Relaxed structures from a DFT study of the reaction NH2* + H2S → SH* + NH3 (surface group's replacement) on GaN(10-10), with one NH2 on each top Ga and one H on each top N

They can include metastable forms and reference structures, such as a clean host or a free molecule. Learned potentials proposed many of the starting structures, and made any amorphous part.

A slab (Ga48H38N60S), relaxed in r2SCAN+rVV10 with the first 72 atoms held:
147
Lattice="10.8451 0 0 -4.9375 9.0948 0 0 0 30" pbc="T T F"
H 2.153 0.94 6
H 4.947 2.454 6.001
H 7.739 3.969 6
H -0.313 5.485 6.001
H 2.476 7.003 6
H 5.271 8.517 6.001
H 4.32 0.944 6.148
H 7.113 2.458 6.148
H -0.94 3.975 6.149
H 1.854 5.49 6.149
H 4.644 7.007 6.148
H -3.407 8.523 6.148
N 1.445 0.383 6.471
N 4.237 1.899 6.471
N 7.03 3.414 6.471
N -1.023 4.93 6.472
N 1.769 6.446 6.472
N 4.561 7.962 6.471
H 8.385 1.216 7.479
H 0.332 2.733 7.479
H 3.125 4.248 7.479
H 5.918 5.764 7.479
H -2.135 7.279 7.479
H 0.656 8.796 7.479
Ga 1.394 0.711 8.309
Ga 4.186 2.227 8.309
Ga 6.979 3.743 8.309
Ga -1.074 5.258 8.309
Ga 1.718 6.775 8.31
Ga 4.51 8.29 8.309
N 8.537 0.934 8.448
N 0.484 2.45 8.448
N 3.276 3.966 8.448
N 6.068 5.481 8.448
N -1.985 6.997 8.448
N 0.807 8.513 8.448
Ga 6.809 0.778 9.312
N 3.084 0.95 9.274
Ga -1.244 2.294 9.312
N 5.876 2.466 9.274
Ga 1.548 3.81 9.312
N 8.668 3.982 9.274
Ga 4.341 5.326 9.312
N 0.615 5.498 9.275
Ga -3.712 6.841 9.312
N 3.407 7.013 9.274
Ga -0.92 8.357 9.312
N 6.199 8.529 9.274
N 7.122 0.198 11.127
Ga 2.79 1.514 11.105
N -0.93 1.714 11.127
Ga 5.582 3.03 11.106
N 1.862 3.23 11.127
Ga 8.374 4.546 11.106
N 4.654 4.745 11.127
Ga 0.321 6.062 11.106
N -3.399 6.261 11.127
Ga 3.113 7.577 11.106
N -0.607 7.777 11.128
Ga 5.905 9.093 11.105
Ga 5.421 0.001 12.048
N 1.697 0.198 12.031
Ga 8.213 1.517 12.047
N 4.489 1.714 12.031
Ga 0.16 3.033 12.048
N 7.282 3.229 12.032
Ga 2.952 4.549 12.048
N -0.771 4.745 12.031
Ga 5.745 6.064 12.048
N 2.021 6.261 12.031
Ga -2.309 7.58 12.048
N 4.813 7.777 12.031
Ga 1.395 0.76 13.863
N 8.517 0.955 13.875
Ga 4.187 2.275 13.864
N 0.464 2.471 13.876
Ga 6.978 3.791 13.864
N 3.256 3.986 13.877
Ga -1.075 5.306 13.863
N 6.047 5.502 13.878
Ga 1.718 6.823 13.862
N -2.006 7.018 13.876
Ga 4.511 8.338 13.863
N 0.787 8.534 13.876
Ga 6.816 0.758 14.798
N 3.096 0.957 14.787
Ga 9.608 2.273 14.798
N 5.887 2.473 14.788
Ga 1.555 3.787 14.798
N -2.166 3.987 14.786
Ga 4.348 5.302 14.801
N 0.628 5.502 14.782
Ga 7.14 6.82 14.799
N 3.421 7.017 14.782
Ga -0.914 8.336 14.797
N -4.632 8.535 14.784
Ga -0.009 0.021 16.601
N 7.114 0.198 16.622
Ga 2.784 1.532 16.607
N 9.906 1.713 16.624
Ga 5.579 3.044 16.609
N 1.853 3.226 16.628
Ga -2.477 4.563 16.605
N 4.645 4.738 16.635
Ga 0.313 6.082 16.598
N 7.437 6.256 16.627
Ga 3.106 7.602 16.597
N -0.619 7.773 16.622
N 1.717 0.173 17.486
N 4.51 1.683 17.485
N 7.304 3.204 17.489
N -0.751 4.723 17.48
N 2.04 6.242 17.473
N 4.831 7.757 17.472
Ga 8.222 1.473 17.595
Ga 0.162 2.997 17.588
Ga 2.953 4.518 17.581
Ga 5.75 6.035 17.582
Ga -2.3 7.54 17.589
Ga 0.496 9.047 17.591
H 1.542 0.534 18.429
H 4.354 2.013 18.44
H 7.115 3.567 18.429
H -0.93 5.1 18.417
H 1.86 6.622 18.409
H 4.653 8.127 18.412
N 8.563 0.797 19.321
N 0.471 2.367 19.341
N 6.029 5.41 19.343
N -1.987 6.869 19.324
N 0.825 8.374 19.315
N 3.182 3.926 19.373
H 7.837 0.129 19.576
H -0.204 1.641 19.575
H 2.46 3.23 19.574
H 5.241 4.826 19.612
H -2.708 6.202 19.59
H 0.115 7.693 19.576
H 5.755 -0.001 20.032
H 8.544 1.504 20.048
H 3.035 4.674 20.047
H 6.068 6.153 20.034
H 0.372 3.079 20.058
H -1.961 7.571 20.055
H 4.527 2.983 20.482
H 6.399 3.296 20.899
S 5.481 2.39 21.279

A slab (Ga48H38N60S), relaxed in r2SCAN+rVV10 with the first 72 atoms held:
147
Lattice="10.8451 0 0 -4.9375 9.0948 0 0 0 30" pbc="T T F"
H 2.153 0.94 6
H 4.947 2.454 6.001
H 7.739 3.969 6
H -0.313 5.485 6.001
H 2.476 7.003 6
H 5.271 8.517 6.001
H 4.32 0.944 6.148
H 7.113 2.458 6.148
H -0.94 3.975 6.149
H 1.854 5.49 6.149
H 4.644 7.007 6.148
H -3.407 8.523 6.148
N 1.445 0.383 6.471
N 4.237 1.899 6.471
N 7.03 3.414 6.471
N -1.023 4.93 6.472
N 1.769 6.446 6.472
N 4.561 7.962 6.471
H 8.385 1.216 7.479
H 0.332 2.733 7.479
H 3.125 4.248 7.479
H 5.918 5.764 7.479
H -2.135 7.279 7.479
H 0.656 8.796 7.479
Ga 1.394 0.711 8.309
Ga 4.186 2.227 8.309
Ga 6.979 3.743 8.309
Ga -1.074 5.258 8.309
Ga 1.718 6.775 8.31
Ga 4.51 8.29 8.309
N 8.537 0.934 8.448
N 0.484 2.45 8.448
N 3.276 3.966 8.448
N 6.068 5.481 8.448
N -1.985 6.997 8.448
N 0.807 8.513 8.448
Ga 6.809 0.778 9.312
N 3.084 0.95 9.274
Ga -1.244 2.294 9.312
N 5.876 2.466 9.274
Ga 1.548 3.81 9.312
N 8.668 3.982 9.274
Ga 4.341 5.326 9.312
N 0.615 5.498 9.275
Ga -3.712 6.841 9.312
N 3.407 7.013 9.274
Ga -0.92 8.357 9.312
N 6.199 8.529 9.274
N 7.122 0.198 11.127
Ga 2.79 1.514 11.105
N -0.93 1.714 11.127
Ga 5.582 3.03 11.106
N 1.862 3.23 11.127
Ga 8.374 4.546 11.106
N 4.654 4.745 11.127
Ga 0.321 6.062 11.106
N -3.399 6.261 11.127
Ga 3.113 7.577 11.106
N -0.607 7.777 11.128
Ga 5.905 9.093 11.105
Ga 5.421 0.001 12.048
N 1.697 0.198 12.031
Ga 8.213 1.517 12.047
N 4.489 1.714 12.031
Ga 0.16 3.033 12.048
N 7.282 3.229 12.032
Ga 2.952 4.549 12.048
N -0.771 4.745 12.031
Ga 5.745 6.064 12.048
N 2.021 6.261 12.031
Ga -2.309 7.58 12.048
N 4.813 7.777 12.031
Ga 1.397 0.761 13.864
N 8.518 0.956 13.875
Ga 4.185 2.275 13.865
N 0.466 2.472 13.878
Ga 6.977 3.791 13.863
N 3.256 3.986 13.879
Ga -1.075 5.306 13.862
N 6.047 5.502 13.88
Ga 1.717 6.82 13.861
N -2.005 7.018 13.875
Ga 4.511 8.338 13.862
N 0.786 8.533 13.875
Ga 6.814 0.76 14.792
N 3.096 0.959 14.795
Ga -1.236 2.276 14.796
N 5.885 2.473 14.787
Ga 1.558 3.786 14.806
N 8.679 3.987 14.782
Ga 4.349 5.3 14.805
N 0.627 5.499 14.781
Ga 7.141 6.82 14.799
N 3.42 7.015 14.775
Ga -0.915 8.338 14.796
N -4.631 8.535 14.781
Ga -0.004 0.027 16.596
N 7.113 0.2 16.614
Ga 2.787 1.53 16.62
N -0.931 1.721 16.625
Ga 5.581 3.044 16.61
N 1.867 3.228 16.642
Ga 8.368 4.56 16.602
N 4.65 4.736 16.642
Ga 0.306 6.081 16.596
N 7.443 6.256 16.628
Ga 3.098 7.6 16.586
N -0.621 7.774 16.619
N 4.827 7.757 17.445
N 1.715 0.169 17.491
N 4.516 1.681 17.492
N 7.306 3.197 17.474
N -0.755 4.718 17.477
N 2.028 6.246 17.462
Ga 8.232 1.47 17.575
Ga 0.178 3.001 17.593
Ga 2.96 4.539 17.599
Ga 5.761 6.036 17.58
Ga -2.298 7.541 17.592
Ga 0.502 9.041 17.582
H 1.482 0.528 18.425
H 7.122 3.526 18.425
H -0.918 5.092 18.418
H 1.865 6.628 18.401
H 4.646 8.072 18.399
H 4.403 1.964 18.468
N 0.48 2.344 19.335
N -1.942 6.885 19.325
N 0.848 8.372 19.305
N 8.428 0.973 19.38
N 3.221 4.303 19.439
N 5.99 5.526 19.381
H 7.953 0.103 19.608
H -2.611 6.176 19.61
H 0.139 7.689 19.565
H 9.382 0.929 19.722
H 1.332 2.751 19.711
H 5.052 5.265 19.703
H 3.631 3.467 19.839
H -0.254 2.588 19.993
H 2.472 4.617 20.042
H 6.285 6.3 19.969
H 0.832 9.089 20.024
H -1.944 7.586 20.058
H 7.116 1.957 20.404
H 6.21 3.73 20.422
S 5.99 2.512 20.991

A slab (Ga48H38N60S), relaxed in r2SCAN+rVV10 with the first 72 atoms held:
147
Lattice="10.8451 0 0 -4.9375 9.0948 0 0 0 30" pbc="T T F"
H 2.153 0.94 6
H 4.947 2.454 6.001
H 7.739 3.969 6
H -0.313 5.485 6.001
H 2.476 7.003 6
H 5.271 8.517 6.001
H 4.32 0.944 6.148
H 7.113 2.458 6.148
H -0.94 3.975 6.149
H 1.854 5.49 6.149
H 4.644 7.007 6.148
H -3.407 8.523 6.148
N 1.445 0.383 6.471
N 4.237 1.899 6.471
N 7.03 3.414 6.471
N -1.023 4.93 6.472
N 1.769 6.446 6.472
N 4.561 7.962 6.471
H 8.385 1.216 7.479
H 0.332 2.733 7.479
H 3.125 4.248 7.479
H 5.918 5.764 7.479
H -2.135 7.279 7.479
H 0.656 8.796 7.479
Ga 1.394 0.711 8.309
Ga 4.186 2.227 8.309
Ga 6.979 3.743 8.309
Ga -1.074 5.258 8.309
Ga 1.718 6.775 8.31
Ga 4.51 8.29 8.309
N 8.537 0.934 8.448
N 0.484 2.45 8.448
N 3.276 3.966 8.448
N 6.068 5.481 8.448
N -1.985 6.997 8.448
N 0.807 8.513 8.448
Ga 6.809 0.778 9.312
N 3.084 0.95 9.274
Ga -1.244 2.294 9.312
N 5.876 2.466 9.274
Ga 1.548 3.81 9.312
N 8.668 3.982 9.274
Ga 4.341 5.326 9.312
N 0.615 5.498 9.275
Ga -3.712 6.841 9.312
N 3.407 7.013 9.274
Ga -0.92 8.357 9.312
N 6.199 8.529 9.274
N 7.122 0.198 11.127
Ga 2.79 1.514 11.105
N -0.93 1.714 11.127
Ga 5.582 3.03 11.106
N 1.862 3.23 11.127
Ga 8.374 4.546 11.106
N 4.654 4.745 11.127
Ga 0.321 6.062 11.106
N -3.399 6.261 11.127
Ga 3.113 7.577 11.106
N -0.607 7.777 11.128
Ga 5.905 9.093 11.105
Ga 5.421 0.001 12.048
N 1.697 0.198 12.031
Ga 8.213 1.517 12.047
N 4.489 1.714 12.031
Ga 0.16 3.033 12.048
N 7.282 3.229 12.032
Ga 2.952 4.549 12.048
N -0.771 4.745 12.031
Ga 5.745 6.064 12.048
N 2.021 6.261 12.031
Ga -2.309 7.58 12.048
N 4.813 7.777 12.031
Ga 1.395 0.76 13.863
N 8.516 0.955 13.876
Ga 4.188 2.275 13.864
N 0.464 2.471 13.876
Ga 6.979 3.791 13.864
N 3.256 3.986 13.876
Ga -1.075 5.307 13.864
N 6.048 5.502 13.876
Ga 1.718 6.822 13.863
N -2.005 7.018 13.877
Ga 4.51 8.338 13.863
N 0.786 8.534 13.876
Ga 6.816 0.757 14.799
N 3.098 0.955 14.784
Ga 9.608 2.274 14.798
N 5.89 2.472 14.788
Ga 1.556 3.788 14.798
N -2.166 3.988 14.788
Ga 4.347 5.303 14.798
N 0.627 5.503 14.786
Ga 7.139 6.819 14.799
N 3.42 7.018 14.784
Ga -0.913 8.335 14.799
N -4.633 8.534 14.782
Ga -0.009 0.022 16.598
N 7.11 0.193 16.625
Ga 2.784 1.537 16.601
N 9.905 1.713 16.623
Ga 5.576 3.049 16.608
N 1.853 3.229 16.625
Ga -2.478 4.564 16.608
N 4.646 4.742 16.626
Ga 0.318 6.077 16.605
N 7.434 6.256 16.628
Ga 3.105 7.597 16.601
N -0.615 7.77 16.629
N 1.716 0.177 17.473
N 4.51 1.688 17.482
N 7.302 3.203 17.489
N -0.751 4.72 17.486
N 2.044 6.235 17.485
N 4.831 7.759 17.475
Ga 8.223 1.472 17.59
Ga 0.168 2.99 17.591
Ga 2.962 4.508 17.592
Ga 5.742 6.034 17.584
Ga -2.302 7.547 17.579
Ga 0.489 9.058 17.589
H 1.54 0.544 18.415
H 4.327 2.062 18.42
H 7.147 3.544 18.442
H -0.942 5.083 18.425
H 1.865 6.609 18.423
H 4.653 8.135 18.413
N 8.547 0.812 19.324
N 0.499 2.324 19.325
N 3.285 3.832 19.323
N -2.069 6.902 19.344
N 0.793 8.394 19.33
N 6.033 5.453 19.359
H 7.839 0.128 19.582
H -0.224 1.65 19.576
H 2.56 3.167 19.587
H 5.417 4.673 19.584
H -2.909 6.365 19.567
H 0.076 7.722 19.593
H 8.515 1.543 20.029
H 0.463 3.04 20.043
H -2.021 7.645 20.037
H 5.735 0.009 20.056
H 3.315 4.534 20.054
H 5.838 6.164 20.057
H -1.922 5.011 20.676
S 8.336 3.988 21.334
H -1.383 3.685 22.004

A slab (Ga48H38N60S), relaxed in r2SCAN+rVV10 with the first 72 atoms held:
147
Lattice="10.8451 0 0 -4.9375 9.0948 0 0 0 30" pbc="T T F"
H 2.153 0.94 6
H 4.947 2.454 6.001
H 7.739 3.969 6
H -0.313 5.485 6.001
H 2.476 7.002 6
H 5.27 8.517 6.001
H 4.32 0.944 6.148
H 7.113 2.458 6.148
H -0.94 3.975 6.149
H 1.854 5.49 6.149
H 4.644 7.007 6.148
H -3.407 8.523 6.148
N 1.445 0.383 6.471
N 4.237 1.899 6.471
N 7.03 3.414 6.471
N -1.023 4.93 6.472
N 1.769 6.446 6.472
N 4.561 7.962 6.471
H 8.385 1.216 7.479
H 0.332 2.733 7.479
H 3.125 4.248 7.479
H 5.918 5.764 7.479
H -2.136 7.279 7.479
H 0.656 8.796 7.479
Ga 1.394 0.711 8.309
Ga 4.186 2.227 8.309
Ga 6.978 3.742 8.309
Ga -1.074 5.258 8.31
Ga 1.718 6.775 8.31
Ga 4.51 8.29 8.309
N 8.537 0.934 8.448
N 0.484 2.45 8.448
N 3.276 3.966 8.448
N 6.068 5.481 8.448
N -1.985 6.997 8.448
N 0.807 8.513 8.448
Ga 6.809 0.778 9.312
N 3.084 0.95 9.274
Ga -1.244 2.294 9.312
N 5.876 2.466 9.274
Ga 1.548 3.81 9.312
N 8.668 3.982 9.274
Ga 4.341 5.326 9.312
N 0.615 5.498 9.275
Ga -3.712 6.842 9.312
N 3.407 7.013 9.274
Ga -0.92 8.357 9.312
N 6.199 8.529 9.274
N 7.122 0.198 11.128
Ga 2.79 1.514 11.105
N -0.93 1.714 11.127
Ga 5.582 3.03 11.106
N 1.862 3.23 11.127
Ga 8.374 4.546 11.106
N 4.654 4.746 11.127
Ga 0.321 6.062 11.106
N -3.399 6.261 11.127
Ga 3.113 7.577 11.106
N -0.607 7.777 11.128
Ga 5.905 9.093 11.105
Ga 5.421 0.001 12.048
N 1.697 0.198 12.031
Ga 8.213 1.517 12.047
N 4.49 1.714 12.031
Ga 0.16 3.033 12.048
N 7.282 3.229 12.032
Ga 2.952 4.549 12.048
N -0.771 4.745 12.031
Ga 5.744 6.064 12.048
N 2.021 6.261 12.031
Ga -2.309 7.58 12.048
N 4.813 7.777 12.031
Ga 1.395 0.76 13.863
N 8.517 0.955 13.875
Ga 4.187 2.275 13.864
N 0.464 2.471 13.876
Ga 6.978 3.791 13.864
N 3.256 3.986 13.878
Ga -1.075 5.306 13.863
N 6.047 5.502 13.878
Ga 1.718 6.822 13.862
N -2.006 7.018 13.876
Ga 4.511 8.339 13.862
N 0.787 8.534 13.876
Ga 6.816 0.758 14.798
N 3.096 0.957 14.788
Ga 9.608 2.273 14.798
N 5.887 2.473 14.789
Ga 1.555 3.787 14.799
N -2.166 3.987 14.786
Ga 4.348 5.302 14.802
N 0.628 5.501 14.781
Ga 7.14 6.82 14.798
N 3.421 7.017 14.781
Ga -0.914 8.336 14.797
N -4.631 8.535 14.784
Ga -0.009 0.022 16.601
N 7.114 0.198 16.622
Ga 2.784 1.532 16.608
N 9.906 1.714 16.624
Ga 5.579 3.044 16.61
N 1.854 3.226 16.629
Ga -2.477 4.563 16.606
N 4.645 4.738 16.637
Ga 0.313 6.082 16.597
N 7.437 6.256 16.627
Ga 3.106 7.602 16.595
N -0.62 7.772 16.621
N 1.717 0.173 17.486
N 4.511 1.682 17.486
N 7.304 3.204 17.489
N -0.75 4.724 17.481
N 2.039 6.243 17.47
N 4.83 7.758 17.471
Ga 8.222 1.474 17.594
Ga 0.163 2.997 17.588
Ga 2.952 4.52 17.581
Ga 5.75 6.038 17.582
Ga -2.3 7.54 17.588
Ga 0.496 9.045 17.59
H 1.543 0.534 18.429
H 4.361 2.005 18.445
H 7.114 3.564 18.43
H -0.929 5.101 18.418
H 1.858 6.625 18.406
H 4.65 8.13 18.41
N 8.561 0.794 19.32
N 0.471 2.362 19.339
N 6.028 5.422 19.346
N -1.988 6.87 19.323
N 0.821 8.365 19.314
N 3.166 3.938 19.38
H 7.826 0.137 19.577
H -0.202 1.633 19.57
H 2.452 3.231 19.569
H 5.238 4.844 19.62
H -2.707 6.2 19.586
H 0.105 7.688 19.568
H 8.552 1.504 20.046
H 2.991 4.686 20.046
H 6.072 6.169 20.032
H 0.808 9.086 20.03
H 0.371 3.069 20.061
H -1.969 7.571 20.056
H 4.486 3.015 20.436
H 6.366 3.307 20.855
S 5.448 2.391 21.212

A slab (Ga48H35N59S), relaxed in r2SCAN+rVV10 with the first 72 atoms held:
143
Lattice="10.8451 0 0 -4.9375 9.0948 0 0 0 30" pbc="T T F"
H 2.153 0.94 6
H 4.947 2.454 6.001
H 7.739 3.969 6
H -0.313 5.485 6.001
H 2.476 7.003 6
H 5.271 8.517 6.001
H 4.32 0.944 6.148
H 7.113 2.458 6.148
H -0.94 3.975 6.149
H 1.854 5.49 6.149
H 4.644 7.007 6.148
H -3.407 8.523 6.148
N 1.445 0.383 6.471
N 4.237 1.899 6.471
N 7.03 3.414 6.471
N -1.023 4.93 6.472
N 1.769 6.446 6.472
N 4.561 7.962 6.471
H 8.385 1.216 7.479
H 0.332 2.733 7.479
H 3.125 4.248 7.479
H 5.918 5.764 7.479
H -2.135 7.279 7.479
H 0.656 8.796 7.479
Ga 1.394 0.711 8.309
Ga 4.186 2.227 8.309
Ga 6.979 3.743 8.309
Ga -1.074 5.258 8.309
Ga 1.718 6.775 8.31
Ga 4.51 8.29 8.309
N 8.537 0.934 8.448
N 0.484 2.45 8.448
N 3.276 3.966 8.448
N 6.068 5.481 8.448
N -1.985 6.997 8.448
N 0.807 8.513 8.448
Ga 6.809 0.778 9.312
N 3.084 0.95 9.274
Ga -1.244 2.294 9.312
N 5.876 2.466 9.274
Ga 1.548 3.81 9.312
N 8.668 3.982 9.274
Ga 4.341 5.326 9.312
N 0.615 5.498 9.275
Ga -3.712 6.841 9.312
N 3.407 7.013 9.274
Ga -0.92 8.357 9.312
N 6.199 8.529 9.274
N 7.122 0.198 11.127
Ga 2.79 1.514 11.105
N -0.93 1.714 11.127
Ga 5.582 3.03 11.106
N 1.862 3.23 11.127
Ga 8.374 4.546 11.106
N 4.654 4.745 11.127
Ga 0.321 6.062 11.106
N -3.399 6.261 11.127
Ga 3.113 7.577 11.106
N -0.607 7.777 11.128
Ga 5.905 9.093 11.105
Ga 5.421 0.001 12.048
N 1.697 0.198 12.031
Ga 8.213 1.517 12.047
N 4.489 1.714 12.031
Ga 0.16 3.033 12.048
N 7.282 3.229 12.032
Ga 2.952 4.549 12.048
N -0.771 4.745 12.031
Ga 5.745 6.064 12.048
N 2.021 6.261 12.031
Ga -2.309 7.58 12.048
N 4.813 7.777 12.031
Ga 1.395 0.76 13.863
N 8.517 0.955 13.881
Ga 4.186 2.275 13.863
N 0.463 2.471 13.878
Ga 6.979 3.79 13.863
N 3.256 3.987 13.874
Ga -1.074 5.306 13.863
N 6.048 5.502 13.875
Ga 1.717 6.823 13.863
N -2.005 7.017 13.874
Ga 4.51 8.338 13.864
N 0.787 8.535 13.878
Ga 6.815 0.756 14.801
N 3.096 0.956 14.785
Ga 9.61 2.272 14.803
N 5.889 2.47 14.783
Ga 1.557 3.79 14.798
N -2.163 3.985 14.785
Ga 4.347 5.305 14.796
N 0.628 5.503 14.784
Ga 7.14 6.82 14.796
N 3.418 7.02 14.785
Ga -0.915 8.335 14.796
N -4.633 8.536 14.786
Ga -0.005 0.013 16.606
N 7.11 0.194 16.638
Ga 2.783 1.537 16.603
N 9.908 1.708 16.641
Ga 5.572 3.049 16.601
N 1.854 3.23 16.623
Ga -2.476 4.567 16.602
N 4.645 4.741 16.619
Ga 0.313 6.08 16.603
N 7.438 6.257 16.62
Ga 3.107 7.594 16.605
N -0.62 7.771 16.621
N 1.719 0.175 17.484
N 4.508 1.691 17.48
N 7.299 3.206 17.473
N -0.752 4.721 17.482
N 2.04 6.236 17.484
N 4.837 7.742 17.472
Ga 8.214 1.486 17.582
Ga 0.175 3 17.596
Ga 2.964 4.509 17.59
Ga 5.755 6.017 17.582
Ga -2.304 7.538 17.588
Ga 0.474 9.058 17.59
H 1.552 0.54 18.427
H 4.331 2.068 18.418
H 7.133 3.557 18.423
H -0.934 5.088 18.422
H 1.86 6.597 18.427
H 4.657 8.086 18.421
N 0.564 2.419 19.347
N 3.309 3.853 19.321
N 6.075 5.381 19.324
N -2.003 6.878 19.326
N 0.724 8.391 19.336
H 0.036 7.667 19.54
H 2.587 3.186 19.591
H 5.392 4.673 19.584
H -2.711 6.186 19.569
S 8.495 0.884 19.745
H -0.104 1.733 19.686
H 2.622 8.991 19.666
H 0.531 3.174 20.026
H 3.332 4.562 20.045
H 6.045 6.09 20.049
H -2.031 7.582 20.057
H 0.633 9.089 20.066

A slab (Ga48H35N59S), relaxed in r2SCAN+rVV10 with the first 72 atoms held:
143
Lattice="10.8451 0 0 -4.9375 9.0948 0 0 0 30" pbc="T T F"
H 2.153 0.94 6
H 4.947 2.454 6.001
H 7.739 3.969 6
H -0.313 5.485 6.001
H 2.476 7.003 6
H 5.271 8.517 6.001
H 4.32 0.944 6.148
H 7.113 2.458 6.148
H -0.94 3.975 6.149
H 1.854 5.49 6.149
H 4.644 7.007 6.148
H -3.407 8.523 6.148
N 1.445 0.383 6.471
N 4.237 1.899 6.471
N 7.03 3.414 6.471
N -1.023 4.93 6.472
N 1.769 6.446 6.472
N 4.561 7.962 6.471
H 8.385 1.216 7.479
H 0.332 2.733 7.479
H 3.125 4.248 7.479
H 5.918 5.764 7.479
H -2.135 7.279 7.479
H 0.656 8.796 7.479
Ga 1.394 0.711 8.309
Ga 4.186 2.227 8.309
Ga 6.979 3.743 8.309
Ga -1.074 5.258 8.309
Ga 1.718 6.775 8.31
Ga 4.51 8.29 8.309
N 8.537 0.934 8.448
N 0.484 2.45 8.448
N 3.276 3.966 8.448
N 6.068 5.481 8.448
N -1.985 6.997 8.448
N 0.807 8.513 8.448
Ga 6.809 0.778 9.312
N 3.084 0.95 9.274
Ga -1.244 2.294 9.312
N 5.876 2.466 9.274
Ga 1.548 3.81 9.312
N 8.668 3.982 9.274
Ga 4.341 5.326 9.312
N 0.615 5.498 9.275
Ga -3.712 6.841 9.312
N 3.407 7.013 9.274
Ga -0.92 8.357 9.312
N 6.199 8.529 9.274
N 7.122 0.198 11.127
Ga 2.79 1.514 11.105
N -0.93 1.714 11.127
Ga 5.582 3.03 11.106
N 1.862 3.23 11.127
Ga 8.374 4.546 11.106
N 4.654 4.745 11.127
Ga 0.321 6.062 11.106
N -3.399 6.261 11.127
Ga 3.113 7.577 11.106
N -0.607 7.777 11.128
Ga 5.905 9.093 11.105
Ga 5.421 0.001 12.048
N 1.697 0.198 12.031
Ga 8.213 1.517 12.047
N 4.489 1.714 12.031
Ga 0.16 3.033 12.048
N 7.282 3.229 12.032
Ga 2.952 4.549 12.048
N -0.771 4.745 12.031
Ga 5.745 6.064 12.048
N 2.021 6.261 12.031
Ga -2.309 7.58 12.048
N 4.813 7.777 12.031
Ga 1.396 0.759 13.865
N 8.517 0.957 13.881
Ga 4.186 2.274 13.862
N 0.463 2.469 13.879
Ga 6.979 3.79 13.864
N 3.256 3.986 13.873
Ga -1.074 5.307 13.861
N 6.049 5.502 13.874
Ga 1.718 6.821 13.863
N -2.006 7.018 13.874
Ga 4.51 8.34 13.863
N 0.788 8.533 13.878
Ga 6.814 0.755 14.801
N 3.097 0.956 14.785
Ga -1.235 2.273 14.803
N 5.888 2.468 14.783
Ga 1.558 3.789 14.798
N -2.162 3.986 14.784
Ga 4.347 5.305 14.795
N 0.626 5.501 14.78
Ga 7.139 6.822 14.795
N 3.421 7.021 14.783
Ga -0.915 8.335 14.799
N -4.636 8.537 14.79
Ga -0.005 0.015 16.611
N 7.117 0.195 16.638
Ga 2.79 1.533 16.607
N 9.905 1.71 16.649
Ga 5.564 3.045 16.599
N 1.859 3.226 16.621
Ga -2.474 4.575 16.598
N 4.644 4.74 16.618
Ga 0.318 6.081 16.6
N 7.435 6.261 16.62
Ga 3.104 7.589 16.604
N -0.621 7.77 16.621
N 1.719 0.175 17.482
N 4.515 1.678 17.49
N 7.293 3.221 17.464
N -0.75 4.72 17.484
N 2.044 6.229 17.469
N 4.833 7.747 17.485
Ga 8.199 1.505 17.565
Ga 0.183 3.001 17.596
Ga 2.961 4.514 17.59
Ga 5.755 6.013 17.582
Ga -2.305 7.541 17.586
Ga 0.489 9.038 17.609
H 1.554 0.547 18.423
H 4.347 2.051 18.43
H 7.115 3.575 18.41
H -0.928 5.097 18.421
H 1.826 6.635 18.393
H 4.663 8.061 18.443
N 0.585 2.382 19.333
N 3.313 3.877 19.327
N 6.065 5.364 19.323
N -2.03 6.886 19.331
N 0.792 8.229 19.268
H 2.634 3.165 19.587
H 5.356 4.676 19.571
H -2.741 6.197 19.567
H 0 7.677 19.585
H -0.119 1.727 19.663
S 8.321 0.964 19.775
H 0.612 3.122 20.028
H 3.264 4.593 20.045
H 6.044 6.071 20.05
H 1.111 8.826 20.019
H 8.672 2.209 20.14
H -2.061 7.593 20.059
